Relaxed structures: Pm-3m LaAlO3(110) on Pca21 Bi2MoO6(120)

5 cells of LaAlO3(110) on 1 of Bi2MoO6(120), with [1-10] along [001]; the film is strained by +3.5% and +2.5% in the plane and −1.3% along its normal. The learned potential PET-MAD placed the film on the substrate, for up to three pairs of terminations. DFT then relaxed up to 6 Å on each side of the interface, with the rest of the substrate held and the rest of the film rigid, and the same atoms of each slab alone.

The strained slab of Pm-3m LaAlO3(110) alone (35 Al, 35 La and 105 O atoms), relaxed in r2SCAN+rVV10:
175
Lattice="5.4732 0 0 0 19.5393 0 0 0 32" pbc="T T F"
O 5.178 2.766 7.115
O 5.178 6.674 7.115
O 5.178 10.582 7.115
O 5.178 14.49 7.115
O 5.178 18.398 7.115
La 0.688 0.811 8.021
La 0.688 4.719 8.021
La 0.688 8.627 8.021
La 0.688 12.535 8.021
La 0.688 16.443 8.021
O 3.495 0.812 8.12
O 3.495 4.72 8.12
O 3.495 8.628 8.12
O 3.495 12.536 8.12
O 3.495 16.444 8.12
Al 3.707 2.765 8.198
Al 3.707 6.673 8.198
Al 3.707 10.581 8.198
Al 3.707 14.489 8.198
Al 3.707 18.397 8.198
O 2.06 2.767 9.16
O 2.06 6.675 9.16
O 2.06 10.582 9.16
O 2.06 14.49 9.16
O 2.06 18.398 9.16
O 4.769 2.767 9.648
O 4.769 6.675 9.648
O 4.769 10.583 9.648
O 4.769 14.491 9.648
O 4.769 18.398 9.648
O 0.86 0.813 10.7
La 3.522 0.811 10.741
Al 0.821 2.766 10.717
O 0.86 4.72 10.7
La 3.522 4.719 10.741
Al 0.821 6.674 10.717
O 0.86 8.628 10.7
La 3.522 8.627 10.741
Al 0.821 10.582 10.717
O 0.86 12.536 10.7
La 3.522 12.535 10.741
Al 0.821 14.49 10.717
O 0.86 16.444 10.7
La 3.522 16.443 10.741
Al 0.821 18.398 10.717
O 2.292 2.766 11.94
O 2.292 6.674 11.94
O 2.292 10.582 11.94
O 2.292 14.49 11.94
O 2.292 18.398 11.94
O 5.053 2.766 12.153
O 5.053 6.674 12.153
O 5.053 10.582 12.153
O 5.053 14.49 12.153
O 5.053 18.398 12.153
La 0.826 0.812 13.366
O 3.562 0.812 13.366
Al 3.562 2.766 13.366
La 0.826 4.72 13.366
O 3.562 4.72 13.366
Al 3.562 6.674 13.366
La 0.826 8.628 13.366
O 3.562 8.628 13.366
Al 3.562 10.582 13.366
La 0.826 12.536 13.366
O 3.562 12.536 13.366
Al 3.562 14.49 13.366
La 0.826 16.444 13.366
O 3.562 16.444 13.366
Al 3.562 18.398 13.366
O 2.194 2.766 14.683
O 4.931 2.766 14.683
O 2.194 6.674 14.683
O 4.931 6.674 14.683
O 2.194 10.582 14.683
O 4.931 10.582 14.683
O 2.194 14.49 14.683
O 4.931 14.49 14.683
O 2.194 18.398 14.683
O 4.931 18.398 14.683
O 0.826 0.812 16
La 3.562 0.812 16
Al 0.826 2.766 16
O 0.826 4.72 16
La 3.562 4.72 16
Al 0.826 6.674 16
O 0.826 8.628 16
La 3.562 8.628 16
Al 0.826 10.582 16
O 0.826 12.536 16
La 3.562 12.536 16
Al 0.826 14.49 16
O 0.826 16.444 16
La 3.562 16.444 16
Al 0.826 18.398 16
O 2.194 2.766 17.317
O 4.931 2.766 17.317
O 2.194 6.674 17.317
O 4.931 6.674 17.317
O 2.194 10.582 17.317
O 4.931 10.582 17.317
O 2.194 14.49 17.317
O 4.931 14.49 17.317
O 2.194 18.398 17.317
O 4.931 18.398 17.317
La 0.826 0.812 18.634
O 3.562 0.812 18.634
Al 3.562 2.766 18.634
La 0.826 4.72 18.634
O 3.562 4.72 18.634
Al 3.562 6.674 18.634
La 0.826 8.628 18.634
O 3.562 8.628 18.634
Al 3.562 10.582 18.634
La 0.826 12.536 18.634
O 3.562 12.536 18.634
Al 3.562 14.49 18.634
La 0.826 16.444 18.634
O 3.562 16.444 18.634
Al 3.562 18.398 18.634
O 5.052 2.764 19.838
O 5.052 6.672 19.838
O 5.052 10.58 19.838
O 5.052 14.488 19.838
O 5.052 18.396 19.838
O 2.287 2.765 20.049
O 2.287 6.673 20.049
O 2.287 10.581 20.049
O 2.287 14.489 20.049
O 2.287 18.396 20.049
O 0.861 0.811 21.283
La 3.513 0.815 21.255
Al 0.821 2.765 21.277
O 0.861 4.719 21.283
La 3.513 4.723 21.255
Al 0.821 6.673 21.277
O 0.861 8.627 21.283
La 3.513 8.631 21.255
Al 0.821 10.581 21.277
O 0.861 12.535 21.283
La 3.513 12.539 21.255
Al 0.821 14.489 21.277
O 0.861 16.443 21.283
La 3.513 16.447 21.255
Al 0.821 18.397 21.277
O 4.777 2.763 22.348
O 4.777 6.671 22.348
O 4.777 10.579 22.348
O 4.777 14.487 22.348
O 4.777 18.395 22.348
O 2.062 2.764 22.826
O 2.062 6.672 22.826
O 2.062 10.58 22.826
O 2.062 14.488 22.826
O 2.062 18.396 22.826
Al 3.698 2.767 23.793
Al 3.698 6.675 23.793
Al 3.698 10.583 23.793
Al 3.698 14.49 23.793
Al 3.698 18.398 23.793
O 3.51 0.809 23.86
O 3.51 4.717 23.86
O 3.51 8.625 23.86
O 3.51 12.533 23.86
O 3.51 16.441 23.86
La 0.658 0.816 23.96
La 0.658 4.724 23.96
La 0.658 8.632 23.96
La 0.658 12.54 23.96
La 0.658 16.448 23.96
O 5.172 2.765 24.889
O 5.172 6.673 24.889
O 5.172 10.581 24.889
O 5.172 14.489 24.889
O 5.172 18.397 24.889

The interface (35 Al, 32 Bi, 35 La, 16 Mo and 201 O atoms), relaxed in r2SCAN+rVV10:
319
Lattice="5.4732 0 0 0 19.5393 0 0 0 53.76" pbc="T T F"
O 0.053 4.756 7.456
O 3.949 7.05 7.649
Bi 0.393 9.632 8.12
Mo 5.235 6.16 8.389
O 0.997 7.616 8.367
Bi 0.252 2.236 9.344
O 0.563 13.895 9.328
O 1.814 5.393 9.54
O 1.804 10.002 9.534
O 3.712 3.267 9.599
O 4.542 9.585 9.704
O 1.604 0.465 9.772
O 4.474 0.601 9.857
O 4.536 5.757 10.013
Bi 2.831 8.184 10.109
Bi 0.222 18.354 10.121
O 3.888 15.178 10.421
Mo 2.758 4.421 10.623
Mo 5.296 14.213 10.826
O 1.367 3.258 11.119
Bi 2.857 0.572 11.569
O 1.827 13.014 11.563
Bi 5.406 10.252 11.677
O 4.615 12.747 11.686
O 1.609 18.23 11.821
O 4.365 18.286 11.837
O 1.493 8.42 11.908
O 4.227 8.393 12.027
O 0.664 15.398 11.987
O 4.144 3.149 12.14
O 2.952 5.499 12.064
O 0.559 1.127 12.401
Bi 2.798 16.29 12.418
Bi 0.072 6.602 12.501
O 3.229 10.775 12.457
Mo 2.772 12.544 12.913
Mo 0.07 2.737 13.114
O 0.607 4.431 13.626
O 3.346 14.204 13.563
Bi 2.738 8.821 13.727
Bi 0.043 18.538 13.715
O 0.512 9.777 14.063
O 1.467 12.21 14.1
O 3.339 19.484 14.105
O 2.032 2.37 14.17
O 1.545 6.947 14.189
O 4.35 16.717 14.202
O 4.282 6.89 14.273
O 1.613 16.672 14.268
Bi 2.755 5.149 14.548
O 4.769 2.103 14.566
Bi 0.076 14.911 14.566
O 4.203 11.834 14.656
Mo 2.839 1.269 15.308
Mo 0.102 11.001 15.397
O 1.467 0.436 16.049
O 2.032 10.167 16.14
Bi 2.813 16.898 16.14
Bi 0.018 7.121 16.157
O 1.545 5.38 16.433
O 4.35 15.137 16.438
O 4.282 5.323 16.517
O 4.769 9.899 16.535
O 1.613 15.092 16.503
O 4.203 0.06 16.605
O 3.249 2.493 16.642
O 0.602 12.325 16.601
O 3.249 7.827 16.946
O 0.602 17.612 16.873
Bi 0.018 3.487 17.004
Bi 2.813 13.271 16.991
Mo 2.839 9.52 17.586
Mo 0.102 19.221 17.654
Bi 2.755 5.715 18.236
Bi 0.076 15.471 18.249
O 0.512 1.376 18.293
O 3.339 11.13 18.367
O 0.512 6.71 18.597
O 1.467 9.142 18.634
O 3.339 16.417 18.639
O 1.545 3.879 18.723
O 4.35 13.649 18.736
O 2.032 18.842 18.704
O 4.282 3.823 18.807
O 1.613 13.605 18.802
Bi 2.755 2.081 19.082
Bi 0.076 11.844 19.1
O 4.769 18.575 19.1
O 4.203 8.766 19.19
Mo 2.839 17.741 19.842
Mo 0.102 7.933 19.932
O 1.467 16.908 20.584
Bi 0.018 4.054 20.692
O 2.032 7.099 20.674
Bi 2.813 13.831 20.674
O 1.545 2.312 20.967
O 4.255 2.289 21.026
O 4.35 12.069 20.972
O 4.788 6.837 21.058
O 1.67 12.008 21.148
O 4.195 16.532 21.085
O 3.252 19.028 21.11
O 0.59 9.266 21.189
Bi 5.462 0.436 21.451
O 3.236 4.753 21.458
O 0.574 14.514 21.613
Bi 2.87 10.22 21.686
Mo 2.784 6.406 22.136
Mo 0.015 16.214 22.279
O 0.403 17.963 22.691
Bi 2.738 2.622 22.76
Bi 0.072 12.529 22.814
O 3.409 7.949 22.96
O 0.48 3.613 23.135
O 1.383 6.058 23.105
O 1.504 0.828 23.24
O 4.283 0.778 23.268
O 4.457 10.515 23.346
O 3.439 13.33 23.361
O 1.876 15.972 23.425
Bi 2.679 18.419 23.444
Bi 0.18 8.697 23.492
O 4.551 15.727 23.636
O 1.813 10.272 23.705
O 4.022 5.502 23.83
Mo 2.565 14.602 24.412
Mo 5.325 4.575 24.559
O 1.161 13.656 24.857
Bi 0.053 0.769 25.042
O 1.385 18.634 25.203
O 4.112 18.624 25.329
O 1.661 3.252 25.443
Bi 3.239 10.508 25.434
O 4.351 3.334 25.48
O 4.8 9.02 25.504
O 0.468 5.777 25.691
O 3.199 15.118 25.913
Bi 3.711 7.226 26.252
Mo 2.774 3.254 26.817
O 2.479 8.956 26.806
Bi 2.78 18.628 26.844
O 2.856 1.235 26.936
O 2.871 5.037 27.063
O 1.613 3.146 28.261
O 4.238 3.149 28.284
O 4.256 7.192 28.313
O 4.161 11.089 28.412
O 4.341 18.815 28.469
O 4.152 15 28.616
La 3.024 9.183 29.283
Al 0.22 3.226 29.45
La 3.179 13.042 29.383
La 3.121 1.34 29.505
La 3.063 5.123 29.506
O 0.312 9.104 29.531
O 0.229 5.223 29.569
Al 0.137 7.149 29.585
Al 0.108 11.043 29.579
O 0.288 13.018 29.552
La 3.158 16.825 29.63
O 0.448 16.878 29.624
O 0.261 1.232 29.681
Al 0.164 14.963 29.656
Al 0.193 18.846 29.68
O 1.776 7.12 30.506
O 1.771 11.069 30.508
O 1.821 14.887 30.595
O 1.833 18.895 30.584
O 1.623 3.263 30.841
O 4.36 3.253 30.839
O 4.458 7.168 30.954
O 4.498 11.045 31.008
O 4.559 14.986 31.115
O 4.522 18.76 31.063
La 0.3 1.347 32.14
O 3.03 1.275 32.15
Al 3.001 3.246 32.148
La 0.279 5.155 32.115
O 2.992 5.208 32.149
Al 2.993 7.169 32.104
La 0.254 9.085 32.144
O 2.921 9.102 32.107
Al 3 11.034 32.108
La 0.301 12.972 32.15
O 3.002 12.984 32.134
Al 3.01 14.909 32.168
La 0.302 16.908 32.216
O 2.919 16.885 32.156
Al 3.015 18.873 32.151
O 1.524 7.133 33.332
O 1.531 11.056 33.339
O 1.53 14.92 33.367
O 1.536 18.885 33.358
O 1.651 3.224 33.474
O 4.383 3.244 33.455
O 4.264 7.183 33.53
O 4.265 11.02 33.542
O 4.238 14.957 33.592
O 4.248 18.825 33.574
O 0.264 1.275 34.779
La 3.001 1.275 34.779
Al 0.264 3.229 34.779
O 0.264 5.183 34.779
La 3.001 5.183 34.779
Al 0.264 7.137 34.779
O 0.264 9.091 34.779
La 3.001 9.091 34.779
Al 0.264 11.045 34.779
O 0.264 12.999 34.779
La 3.001 12.999 34.779
Al 0.264 14.953 34.779
O 0.264 16.907 34.779
La 3.001 16.907 34.779
Al 0.264 18.861 34.779
O 1.633 3.229 36.096
O 4.369 3.229 36.096
O 1.633 7.137 36.096
O 4.369 7.137 36.096
O 1.633 11.045 36.096
O 4.369 11.045 36.096
O 1.633 14.953 36.096
O 4.369 14.953 36.096
O 1.633 18.861 36.096
O 4.369 18.861 36.096
La 0.264 1.275 37.414
O 3.001 1.275 37.414
Al 3.001 3.229 37.414
La 0.264 5.183 37.414
O 3.001 5.183 37.414
Al 3.001 7.137 37.414
La 0.264 9.091 37.414
O 3.001 9.091 37.414
Al 3.001 11.045 37.414
La 0.264 12.999 37.414
O 3.001 12.999 37.414
Al 3.001 14.953 37.414
La 0.264 16.907 37.414
O 3.001 16.907 37.414
Al 3.001 18.861 37.414
O 1.633 3.229 38.731
O 4.369 3.229 38.731
O 1.633 7.137 38.731
O 4.369 7.137 38.731
O 1.633 11.045 38.731
O 4.369 11.045 38.731
O 1.633 14.953 38.731
O 4.369 14.953 38.731
O 1.633 18.861 38.731
O 4.369 18.861 38.731
O 0.264 1.275 40.048
La 3.001 1.275 40.048
Al 0.264 3.229 40.048
O 0.264 5.183 40.048
La 3.001 5.183 40.048
Al 0.264 7.137 40.048
O 0.264 9.091 40.048
La 3.001 9.091 40.048
Al 0.264 11.045 40.048
O 0.264 12.999 40.048
La 3.001 12.999 40.048
Al 0.264 14.953 40.048
O 0.264 16.907 40.048
La 3.001 16.907 40.048
Al 0.264 18.861 40.048
O 4.248 3.227 41.252
O 4.248 7.135 41.252
O 4.248 11.043 41.252
O 4.248 14.951 41.252
O 4.248 18.859 41.252
O 1.54 3.228 41.463
O 1.54 7.136 41.463
O 1.54 11.044 41.463
O 1.54 14.952 41.463
O 1.54 18.86 41.463
La 0.314 1.278 42.668
O 2.965 1.274 42.697
Al 3.006 3.228 42.691
La 0.314 5.186 42.668
O 2.965 5.182 42.697
Al 3.006 7.136 42.691
La 0.314 9.094 42.668
O 2.965 9.09 42.697
Al 3.006 11.044 42.691
La 0.314 13.002 42.668
O 2.965 12.998 42.697
Al 3.006 14.952 42.691
La 0.314 16.91 42.668
O 2.965 16.906 42.697
Al 3.006 18.86 42.691
O 4.523 3.227 43.761
O 4.523 7.134 43.761
O 4.523 11.042 43.761
O 4.523 14.95 43.761
O 4.523 18.858 43.761
O 1.765 3.228 44.24
O 1.765 7.135 44.24
O 1.765 11.043 44.24
O 1.765 14.951 44.24
O 1.765 18.859 44.24
Al 0.129 3.23 45.207
Al 0.129 7.138 45.207
Al 0.129 11.046 45.207
Al 0.129 14.954 45.207
Al 0.129 18.861 45.207
O 0.317 1.272 45.273
O 0.317 5.18 45.273
O 0.317 9.088 45.273
O 0.317 12.996 45.273
O 0.317 16.904 45.273
La 3.169 1.279 45.374
La 3.169 5.187 45.374
La 3.169 9.095 45.374
La 3.169 13.003 45.374
La 3.169 16.911 45.374
O 4.128 3.228 46.302
O 4.128 7.136 46.302
O 4.128 11.044 46.302
O 4.128 14.952 46.302
O 4.128 18.86 46.302
